Relaxed surfaces of Cu3AsSe3S (Cm)

Miller indices refer to the conventional cell with roughly a = 7.8 Å, b = 7.8 Å, c = 6.7 Å, beta = 125.3°. A slab's termination, or an adsorbate's site, needn't be the most stable one. Unless it was free, the lattice is the bulk crystal's, which may come from another functional.

A (10-1) slab with H added as an adsorbate (3 As, 9 Cu, 1 H, 3 S and 9 Se atoms), relaxed in RPBE with the first 12 atoms held:
25
Lattice="6.8679 0 0 0 7.9738 0 0 0 21.4793" pbc="T T F"
Se 4.463 0 5.882
Se 1.06 1.99 5.853
Se 1.06 5.984 5.853
S 4.529 3.987 6.03
Cu 5.557 2.085 6.569
Cu 2.365 3.987 6.593
Cu 5.557 5.889 6.569
As 2.171 0 6.72
Se 5.603 1.954 9.046
Se 5.603 6.02 9.046
S 2.208 0 9.098
Se 2.256 3.987 9.099
Cu 0.006 0 9.836
Cu 3.289 1.898 9.877
Cu 3.289 6.076 9.877
As 6.767 3.987 9.971
Se 6.731 0 12.365
Se 3.344 1.988 12.357
Se 3.344 5.986 12.357
Cu 4.617 3.987 12.899
Cu 1.008 2.024 12.976
Cu 1.008 5.95 12.976
As 4.468 0 13.392
S 6.825 3.987 13.553
H 6.807 3.987 14.913

A (10-1) slab with OH added as an adsorbate (3 As, 9 Cu, 1 H, 1 O, 3 S and 9 Se atoms), relaxed in RPBE with the first 12 atoms held:
26
Lattice="6.8679 0 0 0 7.9738 0 0 0 21.4793" pbc="T T F"
Se 4.463 0 5.882
Se 1.06 1.99 5.853
Se 1.06 5.984 5.853
S 4.529 3.987 6.03
Cu 5.557 2.085 6.569
Cu 2.365 3.987 6.593
Cu 5.557 5.889 6.569
As 2.171 0 6.72
Se 5.603 1.954 9.046
Se 5.603 6.02 9.046
S 2.208 0 9.098
Se 2.256 3.987 9.099
Cu 0.025 0.002 9.88
Cu 3.285 1.916 9.901
Cu 3.287 6.058 9.906
As 6.761 3.987 9.989
Se 3.261 2.152 12.347
Se 3.248 5.8 12.358
Se 0.091 7.953 12.374
Cu 4.763 3.982 12.866
As 4.47 7.945 12.892
Cu 0.931 2.149 12.989
Cu 0.905 5.776 13.01
S 6.791 3.95 13.769
O 4.397 7.838 14.702
H 4.867 0.626 15.091

A (10-1) slab with OH added as an adsorbate (3 As, 9 Cu, 1 H, 1 O, 3 S and 9 Se atoms), relaxed in RPBE with the first 12 atoms held:
26
Lattice="6.8679 0 0 0 7.9738 0 0 0 21.4793" pbc="T T F"
Se 4.463 0 5.882
Se 1.06 1.99 5.853
Se 1.06 5.984 5.853
S 4.529 3.987 6.03
Cu 5.557 2.085 6.569
Cu 2.365 3.987 6.593
Cu 5.557 5.889 6.569
As 2.171 0 6.72
Se 5.603 1.954 9.046
Se 5.603 6.02 9.046
S 2.208 0 9.098
Se 2.256 3.987 9.099
Cu 0.008 0 9.896
Cu 3.317 1.889 9.881
Cu 3.317 6.084 9.882
As 6.77 3.987 9.974
Se 6.643 7.972 12.295
Se 3.235 1.951 12.374
Se 3.235 6.021 12.376
Cu 0.866 2.033 12.613
S 6.693 3.986 12.604
Cu 0.868 5.939 12.616
Cu 4.467 3.986 12.744
As 3.878 0 13.855
H 1.581 0.003 14.418
O 2.415 0.001 14.937

A (10-1) slab (3 As, 9 Cu, 3 S and 9 Se atoms), relaxed in RPBE with the first 12 atoms held:
24
Lattice="6.8679 0 0 0 7.9738 0 0 0 21.4793" pbc="T T F"
Se 4.463 0 5.882
Se 1.06 1.99 5.853
Se 1.06 5.984 5.853
S 4.529 3.987 6.03
Cu 5.557 2.085 6.569
Cu 2.365 3.987 6.593
Cu 5.557 5.889 6.569
As 2.171 0 6.72
Se 5.603 1.954 9.046
Se 5.603 6.02 9.046
S 2.208 0 9.098
Se 2.256 3.987 9.099
Cu 6.862 0 9.828
Cu 3.299 1.901 9.882
Cu 3.3 6.074 9.881
As 6.772 3.987 10.007
Se 3.341 5.992 12.349
Se 6.755 7.972 12.322
Se 3.342 1.977 12.35
Cu 4.662 3.984 12.836
Cu 0.979 2.073 12.887
Cu 0.979 5.896 12.886
S 6.828 3.984 13.298
As 4.492 7.971 13.372
